Relaxed crystal structures

ScPtSi2 (Pnma), no spin, relaxed in r2SCAN:
{"group": "Pnma", "cell": {"a": 6.352, "b": 4.092, "c": 10.437}, "sites": [["Sc", "4c", 0.3379, 0.25, 0.3048], ["Pt", "4c", 0.8371, 0.25, 0.8834], ["Si", "4c", 0.1862, 0.25, -0.003], ["Si", "4c", 0.4622, 0.25, 0.8372]]}
